Relaxed point defects in BaBi2O4 (C2/m)

Each is one defect in a periodic cell, named by the atoms that it adds and removes. Nearby atoms may have rearranged, and its site needn't be the most stable one. Unless it was free, the lattice is the bulk crystal's, which may come from another functional.

Po in place of one Bi atom (Ba8Bi15O32Po, charge -1), loosely relaxed in r2SCAN+rVV10:
56
Lattice="0.4876 -8.8505 -6.0565 -0.4876 -8.8505 6.0565 -9.3063 -2.2126 -6.5615" pbc="T T T"
Ba -3.903 -8.824 -7.947
Bi -7.313 -15.459 -7.616
Bi -7.285 -11.07 -7.647
Bi -7.341 -6.607 -7.609
O -5.252 -11.046 -7.416
O -5.31 -6.693 -7.367
O -7.473 -8.854 -6.974
O -7.401 -13.266 -6.942
O -7.261 -4.438 -6.831
O -7.799 -15.464 -5.5
O -7.726 -11.063 -5.517
O -7.819 -6.666 -5.492
O -7.89 -2.211 -5.47
O -3.512 -13.234 -5.269
O -3.498 -8.9 -5.321
O -0.89 -11.08 -5.222
Bi -1.479 -8.799 -4.956
Bi -8.147 -17.668 -4.915
Bi -8.129 -13.257 -4.906
Bi -8.104 -8.872 -4.919
Bi -8.096 -4.463 -4.854
Ba -4.879 -6.635 -4.756
Ba -4.91 -15.481 -4.705
Ba -4.92 -11.055 -4.743
O -6.38 -17.688 -3.853
O -6.324 -8.825 -3.892
O -6.373 -13.287 -3.836
O -6.311 -4.463 -3.758
O -3.016 -15.476 -2.701
O -3.096 -11.057 -2.696
O -3.029 -6.635 -2.708
Ba -4.467 -13.26 -1.866
Ba -4.454 -8.857 -1.853
Ba -4.404 -4.457 -1.851
Bi -1.235 -11.065 -1.84
Bi -1.255 -15.408 -1.623
Bi -1.264 -6.699 -1.641
Po -1.594 -2.23 -1.559
Bi -7.889 -11.124 -1.529
O -5.863 -11.036 -1.296
O -5.786 -6.628 -1.248
O -1.589 -13.225 -1.121
O -1.597 -8.878 -1.125
O -1.528 -17.667 -1.022
O -1.559 -4.463 -1.007
O -7.978 -8.849 -0.898
O -1.68 -11.046 0.239
O -1.879 -15.439 0.407
O -1.886 -6.691 0.397
O -4.075 -13.243 0.692
O -4.075 -8.886 0.752
Bi -2.079 -13.065 1.092
Bi -2.059 -9.002 1.065
Bi -1.976 -4.481 1.124
Ba -5.512 -11.085 1.313
O -3.083 -11.176 2.564

Po in place of one Bi atom (Ba8Bi15O32Po, atomic moments summing to 0.7 μB), loosely relaxed in r2SCAN+rVV10:
56
Lattice="0.4876 -8.8505 -6.0565 -0.4876 -8.8505 6.0565 -9.3063 -2.2126 -6.5615" pbc="T T T"
Ba -3.909 -8.826 -7.963
Bi -7.303 -15.468 -7.629
Bi -7.263 -11.069 -7.644
Bi -7.319 -6.634 -7.616
O -5.232 -11.057 -7.397
O -5.291 -6.67 -7.363
O -7.416 -13.269 -6.963
O -7.434 -8.855 -6.962
O -7.389 -4.433 -6.897
O -7.781 -15.47 -5.508
O -7.728 -11.064 -5.518
O -7.795 -6.657 -5.495
O -7.846 -2.205 -5.482
O -3.52 -13.228 -5.31
O -1.049 -11.079 -5.337
O -3.521 -8.896 -5.337
Bi -1.521 -8.789 -4.954
Bi -8.119 -17.672 -4.915
Bi -8.112 -13.262 -4.917
Bi -8.091 -8.869 -4.919
Bi -8.094 -4.447 -4.869
Ba -4.923 -15.464 -4.728
Ba -4.932 -11.06 -4.732
Ba -4.913 -6.653 -4.745
O -6.335 -8.841 -3.857
O -6.362 -17.687 -3.847
O -6.362 -13.284 -3.844
O -6.317 -4.446 -3.799
O -2.815 -2.319 -3.077
O -2.969 -15.464 -2.754
O -2.969 -6.648 -2.758
O -3.042 -11.06 -2.724
Ba -4.452 -13.266 -1.857
Ba -4.395 -4.454 -1.884
Ba -4.441 -8.862 -1.845
Bi -1.231 -15.446 -1.653
Bi -1.251 -11.065 -1.731
Bi -1.23 -6.672 -1.664
Bi -7.849 -11.083 -1.544
Po -1.434 -2.234 -1.542
O -5.827 -11.056 -1.288
O -5.772 -6.629 -1.284
O -1.552 -13.263 -1.094
O -1.547 -8.853 -1.1
O -1.533 -17.713 -1.041
O -1.51 -4.413 -1.019
O -7.942 -8.845 -0.894
O -1.921 -11.053 0.299
O -1.925 -15.464 0.366
O -1.939 -6.658 0.352
O -4.07 -13.269 0.741
O -4.062 -8.856 0.786
Bi -2.061 -13.199 1.048
Bi -2.042 -8.89 1.034
Bi -2.009 -4.485 1.125
Ba -5.477 -11.072 1.316

Po in place of one Bi atom (Ba20Bi39O80Po, charge +1), loosely relaxed in r2SCAN+rVV10:
140
Lattice="9.7939 11.0631 0.505 -9.7939 11.0631 -0.505 -0.9752 -8.8505 12.113" pbc="T T T"
O -1.891 2.211 0.371
O -1.893 6.634 0.371
O -1.886 11.063 0.387
O -1.901 15.489 0.375
O -8.253 11.066 0.577
O -4.033 4.425 0.776
O -4.027 8.864 0.799
O -4.027 13.262 0.807
O 7.9 8.851 0.874
Bi -2.016 4.419 1.046
Bi -2.005 8.84 1.049
Bi -2.018 17.709 1.047
O 1.535 4.429 1.08
O 1.524 8.855 1.083
Bi -2.005 13.282 1.054
O 1.526 13.278 1.082
O 1.536 17.704 1.076
Bi -8.58 8.85 1.154
Ba -5.403 6.637 1.34
O 5.758 6.641 1.286
O 5.76 11.064 1.286
Ba -5.414 11.063 1.358
Bi 7.778 11.061 1.552
Bi 1.213 2.217 1.666
Bi 1.212 6.64 1.67
Bi 1.213 11.067 1.68
Bi 1.212 15.493 1.669
Ba 4.389 4.429 1.849
Ba 4.381 8.854 1.854
Ba 4.383 13.275 1.85
O -6.831 8.85 2.232
O 2.964 2.214 2.739
O 2.962 6.639 2.743
O 2.966 11.065 2.74
O 2.963 15.491 2.741
O -3.452 2.219 3.331
O -3.458 6.647 3.344
O -3.46 15.481 3.347
O -3.37 11.063 3.455
O 6.342 8.845 3.837
Ba -4.9 4.412 4.207
Ba -4.921 8.818 4.203
Ba -4.922 13.309 4.205
Bi -1.698 2.21 4.391
Bi -1.699 6.618 4.386
Bi -1.7 15.508 4.385
Bi -8.273 6.636 4.514
Po -1.729 11.063 4.552
Ba 4.893 6.654 4.714
Ba 4.926 11.064 4.704
O -6.257 6.625 4.796
O -6.234 11.064 4.766
Bi 8.096 8.852 4.896
O -2.008 -0.001 4.981
Bi 1.538 0.003 5.009
O -2.012 4.442 4.981
Bi 1.519 4.432 5.017
Bi 1.5 8.839 5.003
O -1.975 8.918 5.019
O -1.977 13.208 5.019
Bi 1.502 13.295 5.002
O -8.376 8.851 5.182
O 3.536 4.441 5.299
O 3.516 8.886 5.3
O 3.518 13.244 5.3
O 7.781 6.62 5.487
O 1.156 11.067 5.622
O 1.418 2.217 5.688
O 1.384 6.643 5.689
O 1.388 15.49 5.691
O -2.372 -2.222 6.426
O -2.374 2.22 6.426
O -2.386 6.656 6.415
O -2.407 11.063 6.467
O -8.761 6.636 6.635
O -4.513 0 6.824
O -4.522 4.423 6.825
O -4.528 8.832 6.82
O 7.409 4.407 6.92
Bi -2.501 -0.001 7.104
O 1.056 0.003 7.129
Bi -2.51 4.409 7.108
O 1.03 4.433 7.137
O 1.029 8.862 7.129
O 1.03 13.272 7.129
Bi -9.073 4.419 7.225
Bi -2.53 8.769 7.158
Bi -2.531 13.358 7.16
O 5.266 2.234 7.325
O 5.271 6.642 7.332
Ba -5.892 2.207 7.41
Ba -5.914 6.623 7.421
Bi 7.283 6.653 7.614
Bi 0.732 -2.207 7.72
Bi 0.731 2.212 7.721
Bi 0.717 6.649 7.727
Bi 0.685 11.067 7.73
Ba 3.902 0.002 7.907
Ba 3.877 4.44 7.923
Ba 3.896 8.86 7.915
O -7.32 4.414 8.292
O 2.474 11.068 8.742
O 2.483 -2.208 8.789
O 2.481 2.211 8.791
O 2.471 6.648 8.791
O -3.933 -2.213 9.375
O -3.931 2.215 9.383
O -3.914 6.655 9.353
O -3.924 11.065 9.357
O 5.884 4.407 9.854
Ba -5.363 0.002 10.266
Ba -5.354 4.423 10.276
Ba -5.362 8.856 10.265
Bi -2.181 11.064 10.448
Bi -2.185 -2.216 10.451
Bi -2.184 2.212 10.464
Bi -2.179 6.642 10.459
Bi -8.744 2.219 10.569
Ba 4.435 2.212 10.771
O -6.727 6.637 10.83
Ba 4.438 6.637 10.766
O -6.728 2.214 10.854
O -2.508 -4.43 11.036
O -2.509 -0.002 11.042
O -2.511 4.429 11.045
Bi 7.618 4.421 10.96
O -2.506 8.851 11.04
Bi 1.046 -4.421 11.072
Bi 1.039 0.005 11.075
Bi 1.038 4.426 11.073
Bi 1.045 8.849 11.067
O -8.879 4.429 11.241
O 3.059 0.004 11.341
O 3.061 4.426 11.333
O 3.065 8.851 11.333
O 7.294 2.21 11.545
O 0.918 -2.208 11.749
O 0.914 6.639 11.748
O 0.918 11.066 11.739
O 0.909 2.216 11.758

Po in place of one Bi atom (Ba8Bi15O32Po, charge +1), relaxed in HSE06:
56
Lattice="0.4876 -8.8505 -6.0565 -0.4876 -8.8505 6.0565 -9.3063 -2.2126 -6.5615" pbc="T T T"
Ba -3.979 -8.803 -7.92
Bi -7.317 -15.484 -7.557
Bi -7.29 -11.068 -7.569
Bi -7.333 -6.654 -7.566
O -5.275 -11.066 -7.358
O -5.325 -6.594 -7.309
O -7.687 -4.424 -6.975
O -7.425 -13.275 -6.906
O -7.423 -8.854 -6.914
O -1.396 -11.065 -5.686
O -7.766 -15.483 -5.455
O -7.736 -11.063 -5.466
O -7.768 -6.634 -5.462
O -7.772 -2.215 -5.456
O -3.506 -13.298 -5.345
O -3.51 -8.83 -5.339
Bi -1.526 -8.771 -5.025
Bi -8.065 -17.696 -4.871
Bi -8.039 -13.267 -4.869
Bi -8.039 -8.861 -4.877
Bi -8.102 -4.426 -4.874
Ba -4.894 -15.495 -4.725
Ba -4.866 -11.067 -4.743
Ba -4.901 -6.63 -4.716
O -6.298 -17.7 -3.867
O -6.27 -13.271 -3.873
O -6.277 -8.862 -3.868
O -6.306 -4.424 -3.917
O -2.976 -15.485 -2.725
O -2.99 -11.06 -2.72
O -2.978 -6.652 -2.723
O -2.902 -2.212 -2.587
Ba -4.417 -13.266 -1.852
Ba -4.459 -4.464 -1.875
Ba -4.442 -8.872 -1.844
Bi -1.221 -15.468 -1.707
Bi -1.23 -11.063 -1.702
Bi -1.224 -6.67 -1.705
Bi -7.819 -11.044 -1.504
Po -1.259 -2.214 -1.537
O -5.794 -6.648 -1.269
O -5.816 -11.096 -1.222
O -1.483 -17.779 -1.084
O -1.52 -13.292 -1.12
O -1.523 -8.842 -1.117
O -1.482 -4.354 -1.087
O -7.951 -8.845 -0.854
O -1.874 -15.506 0.314
O -1.846 -11.066 0.339
O -1.876 -6.626 0.316
O -3.983 -13.256 0.77
O -3.988 -8.875 0.768
Bi -1.979 -13.269 0.987
Bi -1.984 -8.863 0.987
Bi -2.009 -4.51 1.027
Ba -5.395 -11.065 1.351

Po in place of one Bi atom (Ba8Bi15O32Po, atomic moments summing to 0.7 μB), loosely relaxed in HSE06:
56
Lattice="0.4876 -8.8505 -6.0565 -0.4876 -8.8505 6.0565 -9.3063 -2.2126 -6.5615" pbc="T T T"
Ba -3.962 -8.829 -7.922
Bi -7.324 -15.481 -7.564
Bi -7.295 -11.066 -7.564
Bi -7.342 -6.618 -7.556
O -5.278 -11.063 -7.338
O -5.328 -6.651 -7.326
O -7.462 -13.273 -6.926
O -7.471 -8.852 -6.928
O -7.449 -4.429 -6.879
O -7.778 -15.48 -5.466
O -7.74 -11.064 -5.464
O -7.787 -6.648 -5.454
O -7.803 -2.206 -5.442
O -3.483 -13.223 -5.311
O -0.976 -11.067 -5.342
O -3.481 -8.914 -5.327
Bi -1.49 -8.811 -4.989
Bi -8.073 -17.687 -4.877
Bi -8.087 -13.275 -4.88
Bi -8.062 -8.854 -4.884
Bi -8.063 -4.439 -4.839
Ba -4.879 -15.475 -4.732
Ba -4.91 -11.067 -4.714
Ba -4.869 -6.643 -4.745
O -6.293 -17.689 -3.887
O -6.313 -13.295 -3.878
O -6.287 -8.831 -3.892
O -6.243 -4.441 -3.872
O -2.872 -2.207 -2.997
O -3.02 -15.49 -2.697
O -3.071 -11.061 -2.666
O -3.017 -6.646 -2.703
Ba -4.455 -13.274 -1.854
Ba -4.435 -4.447 -1.865
Ba -4.459 -8.857 -1.847
Bi -1.257 -15.471 -1.678
Bi -1.263 -11.061 -1.747
Bi -1.256 -6.666 -1.679
Bi -7.866 -11.09 -1.492
Po -1.43 -2.213 -1.549
O -5.852 -11.067 -1.293
O -5.803 -6.625 -1.257
O -1.542 -17.729 -1.056
O -1.533 -13.28 -1.131
O -1.539 -8.853 -1.127
O -1.542 -4.408 -1.06
O -7.981 -8.848 -0.866
O -1.869 -15.475 0.349
O -1.818 -11.065 0.301
O -1.871 -6.658 0.348
O -4.002 -13.267 0.718
O -4.014 -8.857 0.731
Bi -2.002 -13.234 0.988
Bi -2.013 -8.895 0.99
Bi -1.975 -4.473 1.064
Ba -5.416 -11.071 1.295

Po in place of one Bi atom (Ba8Bi15O32Po, charge -1), loosely relaxed in HSE06:
56
Lattice="0.4876 -8.8505 -6.0565 -0.4876 -8.8505 6.0565 -9.3063 -2.2126 -6.5615" pbc="T T T"
Ba -3.965 -8.782 -7.915
Bi -7.341 -15.481 -7.565
Bi -7.312 -11.048 -7.592
Bi -7.378 -6.583 -7.546
O -5.288 -11.031 -7.384
O -5.359 -6.665 -7.342
O -7.486 -13.261 -6.951
O -7.511 -8.839 -6.941
O -7.352 -4.423 -6.819
O -7.773 -15.466 -5.464
O -7.723 -11.051 -5.484
O -7.818 -6.642 -5.446
O -7.824 -2.199 -5.429
O -0.905 -11.128 -5.313
O -3.476 -8.878 -5.345
O -3.478 -13.207 -5.243
Bi -1.454 -8.785 -5.054
Bi -8.089 -17.667 -4.877
Bi -8.108 -13.263 -4.902
Bi -8.069 -8.846 -4.884
Ba -4.84 -6.612 -4.753
Bi -8.073 -4.433 -4.813
Ba -4.87 -15.474 -4.712
Ba -4.892 -11.03 -4.743
O -6.288 -17.687 -3.913
O -6.33 -13.28 -3.918
O -6.279 -8.811 -3.915
O -6.25 -4.447 -3.83
O -2.69 -2.914 -3.388
O -3.051 -15.493 -2.663
O -3.106 -11.027 -2.693
O -3.075 -6.631 -2.648
Ba -4.457 -13.261 -1.93
Bi -1.278 -11.102 -1.808
Ba -4.463 -8.857 -1.832
Ba -4.454 -4.453 -1.808
Bi -1.276 -6.645 -1.688
Bi -1.271 -15.411 -1.636
Po -1.662 -2.299 -1.58
Bi -7.898 -11.106 -1.478
O -5.879 -11.038 -1.29
O -1.585 -13.221 -1.184
O -1.522 -8.828 -1.153
O -5.825 -6.643 -1.225
O -1.522 -17.674 -1.087
O -1.555 -4.432 -0.983
O -8.01 -8.845 -0.867
O -1.834 -11.013 0.237
O -1.843 -15.481 0.389
O -1.845 -6.67 0.353
O -4.063 -13.302 0.553
O -3.983 -8.869 0.788
Bi -1.961 -8.853 0.964
Bi -2.127 -13.036 1.105
Bi -1.952 -4.415 1.127
Ba -5.426 -11.107 1.287

Sn in place of one Bi atom (Ba8Bi15O32Sn, charge +1), loosely relaxed in r2SCAN+rVV10:
56
Lattice="0.4876 -8.8505 -6.0565 -0.4876 -8.8505 6.0565 -9.3063 -2.2126 -6.5615" pbc="T T T"
Ba -3.793 -8.832 -7.982
Bi -7.193 -11.102 -7.664
Bi -7.303 -6.784 -7.74
Bi -7.247 -15.404 -7.635
O -5.155 -11.092 -7.475
O -5.294 -6.6 -7.398
O -8.447 -4.415 -7.358
O -7.325 -8.864 -6.975
O -7.385 -13.256 -6.931
O -7.709 -6.562 -5.631
O -7.815 -2.297 -5.574
O -7.751 -15.472 -5.506
O -7.658 -11.037 -5.521
O -3.485 -13.292 -5.356
O -1.411 -11.059 -5.4
O -3.513 -8.815 -5.38
Bi -8.246 -4.464 -4.971
Bi -8.095 -17.649 -4.944
Bi -8.031 -13.237 -4.875
Bi -8.026 -8.871 -4.945
Bi -1.529 -8.762 -4.924
Ba -4.8 -11.064 -4.776
Ba -4.869 -15.461 -4.734
Ba -4.906 -6.636 -4.749
O -6.259 -13.269 -3.862
O -6.451 -4.44 -3.932
O -6.385 -17.683 -3.808
O -6.298 -8.843 -3.846
O -2.346 -2.191 -2.784
O -2.903 -15.487 -2.728
O -2.932 -6.697 -2.718
O -3.054 -11.031 -2.649
Ba -4.221 -4.435 -1.933
Ba -4.352 -13.272 -1.814
Ba -4.467 -8.885 -1.774
Bi -1.239 -11.047 -1.698
Bi -1.179 -15.434 -1.614
Bi -7.896 -10.969 -1.625
Bi -1.201 -6.722 -1.615
O -5.717 -6.56 -1.314
O -5.9 -11.208 -1.241
Sn -1.17 -2.204 -1.22
O -1.529 -13.263 -1.056
O -1.541 -8.867 -1.036
O -1.347 -4.324 -0.964
O -1.337 -17.791 -0.943
O -7.806 -8.839 -0.883
O -1.919 -15.47 0.376
O -1.84 -11.064 0.359
O -1.94 -6.652 0.376
O -4.017 -13.213 0.884
O -4.04 -8.929 0.883
Bi -1.99 -13.188 1.109
Bi -2.016 -8.943 1.126
Bi -1.983 -4.512 1.116
Ba -5.526 -11.089 1.351

Sn in place of one Bi atom (Ba8Bi15O32Sn, charge -1), loosely relaxed in r2SCAN+rVV10:
56
Lattice="0.4876 -8.8505 -6.0565 -0.4876 -8.8505 6.0565 -9.3063 -2.2126 -6.5615" pbc="T T T"
Ba -3.873 -8.897 -7.9
Bi -7.278 -15.491 -7.613
Bi -7.308 -11.06 -7.598
Bi -7.27 -6.577 -7.608
O -5.25 -6.682 -7.354
O -5.301 -11.054 -7.275
O -7.435 -13.275 -6.951
O -7.458 -8.829 -6.951
O -7.12 -4.42 -6.829
O -1.32 -11.067 -5.744
O -7.77 -15.5 -5.494
O -7.814 -11.05 -5.483
O -7.768 -6.622 -5.487
O -7.756 -2.213 -5.494
O -3.532 -8.881 -5.255
O -3.54 -13.247 -5.244
Bi -1.496 -8.92 -5.046
Bi -8.077 -17.712 -4.907
Bi -8.135 -13.289 -4.899
Bi -8.102 -8.825 -4.908
Bi -8.023 -4.416 -4.892
Ba -4.895 -15.489 -4.69
Ba -4.95 -11.061 -4.669
Ba -4.88 -6.633 -4.728
O -6.304 -17.72 -3.865
O -6.39 -13.284 -3.796
O -6.339 -8.825 -3.847
O -6.306 -4.424 -3.77
O -2.987 -15.489 -2.714
O -2.955 -11.071 -2.748
O -2.983 -6.614 -2.726
O -2.993 -2.22 -2.715
Ba -4.394 -13.285 -1.855
Ba -4.352 -8.827 -1.87
Ba -4.373 -4.39 -1.825
Bi -1.218 -15.531 -1.669
Bi -1.2 -11.069 -1.681
Bi -1.215 -6.589 -1.671
Sn -1.231 -2.214 -1.744
Bi -7.75 -11.109 -1.557
O -5.725 -11.019 -1.322
O -5.753 -6.645 -1.25
O -1.58 -17.702 -1.103
O -1.498 -13.28 -1.087
O -1.504 -8.853 -1.093
O -1.58 -4.435 -1.093
O -7.927 -8.865 -0.899
O -1.892 -11.066 0.345
O -1.845 -15.493 0.381
O -1.842 -6.64 0.38
O -4.001 -13.289 0.741
O -4.003 -8.833 0.748
Bi -1.983 -13.279 1.034
Bi -1.982 -8.851 1.031
Bi -1.99 -4.358 1.019
Ba -5.339 -11.067 1.324

Sn in place of one Bi atom (Ba20Bi39O80Sn, atomic moments summing to 0.7 μB), relaxed in r2SCAN+rVV10:
140
Lattice="9.7939 11.0631 0.505 -9.7939 11.0631 -0.505 -0.9752 -8.8505 12.113" pbc="T T T"
O -1.884 2.209 0.377
O -1.886 6.635 0.372
O -1.887 11.059 0.361
O -1.886 15.484 0.377
O -8.257 11.064 0.57
O -4.031 4.424 0.777
O -4.028 8.853 0.772
O -4.028 13.269 0.775
O 7.911 8.847 0.887
Bi -2.012 4.424 1.046
O 1.534 4.422 1.075
O 1.52 8.849 1.087
Bi -2.009 8.857 1.051
Bi -2.008 13.261 1.055
O 1.521 13.279 1.087
Bi -2.011 17.696 1.052
O 1.533 17.705 1.076
Bi -8.578 8.852 1.159
Ba -5.398 6.64 1.342
O 5.764 6.637 1.287
Ba -5.392 11.061 1.344
O 5.76 11.062 1.288
Bi 7.779 11.061 1.56
Bi 1.217 2.21 1.664
Bi 1.212 6.634 1.668
Bi 1.188 11.064 1.687
Bi 1.212 15.493 1.668
Ba 4.397 4.419 1.849
Ba 4.382 8.851 1.862
Ba 4.382 13.274 1.861
O -6.824 8.851 2.228
O 2.971 2.209 2.733
O 2.968 6.628 2.731
O 2.952 11.062 2.741
O 2.968 15.497 2.731
O -3.448 2.215 3.327
O -3.45 6.66 3.331
O -3.43 11.063 3.336
O -3.448 15.464 3.333
O 6.345 8.846 3.833
Ba -4.877 4.425 4.196
Ba -4.884 8.845 4.2
Ba -4.883 13.28 4.2
Bi -1.692 2.214 4.389
Bi -1.694 6.658 4.386
Bi -1.692 15.465 4.389
Bi -8.266 6.635 4.507
Sn -1.86 11.062 4.524
Ba 4.917 6.636 4.702
Ba 4.916 11.062 4.706
O -6.247 6.637 4.782
O -6.239 11.063 4.779
Bi 8.101 8.844 4.895
O -2.007 -0.003 4.978
Bi 1.535 0.001 5.01
O -2.002 4.439 4.969
Bi 1.529 4.43 5.011
O -1.974 8.916 4.999
Bi 1.52 8.862 5.008
O -1.97 13.208 5.002
Bi 1.519 13.266 5.008
O -8.387 8.851 5.179
O 3.548 4.425 5.286
O 3.543 8.851 5.283
O 3.543 13.274 5.282
O 7.791 6.62 5.476
O 1.409 2.213 5.683
O 1.391 6.638 5.683
O 1.398 11.064 5.689
O 1.392 15.49 5.684
O -2.368 -2.224 6.425
O -2.368 2.219 6.424
O -2.374 6.66 6.413
O -2.351 11.061 6.51
O -8.748 6.64 6.629
O -4.514 -0.002 6.823
O -4.512 4.431 6.819
O -4.508 8.858 6.822
O 7.422 4.399 6.921
Bi -2.497 -0.002 7.097
O 1.049 0.001 7.13
Bi -2.494 4.434 7.089
O 1.046 4.424 7.132
Bi -2.496 8.851 7.131
O 1.041 8.851 7.134
Bi -2.495 13.271 7.133
O 1.041 13.277 7.134
Bi -9.066 4.425 7.218
O 5.287 2.203 7.327
O 5.281 6.629 7.325
Ba -5.889 2.212 7.399
Ba -5.885 6.64 7.408
Bi 7.299 6.625 7.596
Bi 0.73 -2.211 7.72
Bi 0.73 2.212 7.718
Bi 0.728 6.638 7.722
Bi 0.726 11.063 7.725
Ba 3.905 -0.001 7.916
Ba 3.908 4.42 7.911
Ba 3.906 8.849 7.906
O -7.309 4.426 8.282
O 2.484 -2.213 8.788
O 2.482 2.211 8.789
O 2.484 6.635 8.786
O 2.486 11.062 8.787
O -3.936 -2.218 9.379
O -3.937 2.212 9.374
O -3.932 6.643 9.38
O -3.944 11.062 9.396
O 5.859 4.419 9.886
Ba -5.357 -0.002 10.257
Ba -5.355 4.424 10.261
Ba -5.367 8.854 10.27
Bi -2.183 2.21 10.442
Bi -2.185 -2.214 10.45
Bi -2.182 6.633 10.458
Bi -2.187 11.061 10.459
Bi -8.749 2.213 10.56
O -6.731 2.213 10.838
Ba 4.427 2.211 10.776
O -6.733 6.637 10.836
Ba 4.43 6.633 10.767
O -2.502 -4.431 11.038
O -2.5 -0.003 11.036
O -2.5 4.422 11.039
Bi 7.611 4.421 10.96
O -2.504 8.848 11.044
Bi 1.042 -4.424 11.067
Bi 1.032 0.007 11.078
Bi 1.033 4.42 11.077
Bi 1.042 8.85 11.067
O -8.878 4.425 11.236
O 3.053 4.422 11.349
O 3.06 8.849 11.34
O 3.052 0.003 11.351
O 7.288 2.209 11.551
O 0.913 -2.212 11.745
O 0.913 6.638 11.746
O 0.916 11.064 11.741
O 0.897 2.214 11.757

Sn in place of one Bi atom (Ba8Bi15O32Sn, charge +1), relaxed in HSE06:
56
Lattice="0.4876 -8.8505 -6.0565 -0.4876 -8.8505 6.0565 -9.3063 -2.2126 -6.5615" pbc="T T T"
Ba -3.802 -8.849 -7.98
Bi -7.319 -6.806 -7.701
Bi -7.266 -15.398 -7.581
Bi -7.206 -11.107 -7.623
O -5.18 -11.099 -7.458
O -5.323 -6.612 -7.387
O -8.444 -4.411 -7.35
O -7.359 -8.871 -6.958
O -7.417 -13.254 -6.91
O -7.72 -6.565 -5.617
O -7.829 -2.296 -5.557
O -7.742 -15.468 -5.471
O -7.642 -11.037 -5.499
O -3.454 -13.296 -5.371
O -1.385 -11.059 -5.39
O -3.488 -8.814 -5.398
Bi -1.513 -8.757 -4.959
Bi -8.218 -4.462 -4.969
Bi -8.063 -17.642 -4.913
Bi -8.002 -13.234 -4.853
Bi -7.997 -8.882 -4.924
Ba -4.761 -11.066 -4.785
Ba -4.886 -6.635 -4.766
Ba -4.833 -15.459 -4.735
O -6.42 -4.439 -3.992
O -6.216 -13.265 -3.906
O -6.256 -8.838 -3.887
O -6.335 -17.689 -3.846
O -2.952 -15.495 -2.68
O -2.983 -6.687 -2.673
O -2.367 -2.193 -2.742
O -3.101 -11.033 -2.611
Ba -4.232 -4.43 -1.915
Ba -4.4 -13.272 -1.816
Ba -4.499 -8.873 -1.784
Bi -1.276 -11.049 -1.725
Bi -1.213 -15.431 -1.626
Bi -7.918 -10.946 -1.586
Bi -1.235 -6.727 -1.631
O -5.748 -6.549 -1.287
O -5.934 -11.196 -1.235
Sn -1.162 -2.205 -1.21
O -1.548 -13.261 -1.084
O -1.55 -8.87 -1.066
O -1.343 -4.326 -0.967
O -1.336 -17.787 -0.948
O -7.846 -8.831 -0.863
O -1.807 -11.064 0.333
O -1.881 -15.464 0.371
O -1.897 -6.661 0.369
O -4.019 -8.934 0.842
O -4.001 -13.21 0.853
Bi -1.983 -13.186 1.061
Bi -2.007 -8.95 1.076
Bi -1.961 -4.517 1.084
Ba -5.513 -11.092 1.323

Sn in place of one Bi atom (Ba8Bi15O32Sn, atomic moments summing to 0.7 μB), loosely relaxed in HSE06:
56
Lattice="0.4876 -8.8505 -6.0565 -0.4876 -8.8505 6.0565 -9.3063 -2.2126 -6.5615" pbc="T T T"
Ba -3.938 -8.847 -7.919
Bi -7.31 -15.48 -7.552
Bi -7.307 -11.067 -7.551
Bi -7.314 -6.625 -7.566
O -5.297 -11.066 -7.316
O -5.303 -6.634 -7.32
O -7.47 -13.272 -6.907
O -7.459 -8.849 -6.919
O -7.453 -4.424 -6.915
O -1.316 -11.066 -5.627
O -7.767 -15.484 -5.45
O -7.758 -6.632 -5.461
O -7.748 -2.21 -5.456
O -7.753 -11.059 -5.448
O -3.48 -13.264 -5.318
O -3.478 -8.865 -5.326
Bi -1.476 -8.852 -5.048
Bi -8.048 -17.701 -4.873
Bi -8.063 -13.275 -4.856
Bi -8.045 -8.844 -4.876
Bi -8.043 -4.425 -4.872
Ba -4.86 -15.484 -4.721
Ba -4.872 -11.064 -4.717
Ba -4.853 -6.637 -4.734
O -6.268 -17.698 -3.89
O -6.284 -13.281 -3.87
O -6.267 -8.839 -3.888
O -6.264 -4.432 -3.881
O -2.995 -15.509 -2.698
O -3.007 -11.06 -2.691
O -2.994 -6.619 -2.699
O -2.982 -2.212 -2.696
Ba -4.413 -13.278 -1.858
Ba -4.417 -8.846 -1.859
Ba -4.419 -4.43 -1.86
Bi -1.223 -15.507 -1.701
Bi -1.225 -11.062 -1.713
Bi -1.222 -6.624 -1.701
Sn -1.399 -2.215 -1.56
Bi -7.801 -11.071 -1.505
O -5.79 -11.062 -1.265
O -5.791 -6.634 -1.249
O -1.469 -17.773 -1.098
O -1.501 -13.289 -1.13
O -1.505 -8.841 -1.128
O -1.474 -4.359 -1.098
O -7.96 -8.846 -0.863
O -1.849 -15.508 0.324
O -1.821 -11.064 0.327
O -1.851 -6.621 0.323
O -3.969 -13.268 0.73
O -3.973 -8.856 0.733
Bi -1.963 -13.272 0.976
Bi -1.967 -8.857 0.979
Bi -1.963 -4.427 1.011
Ba -5.35 -11.065 1.324
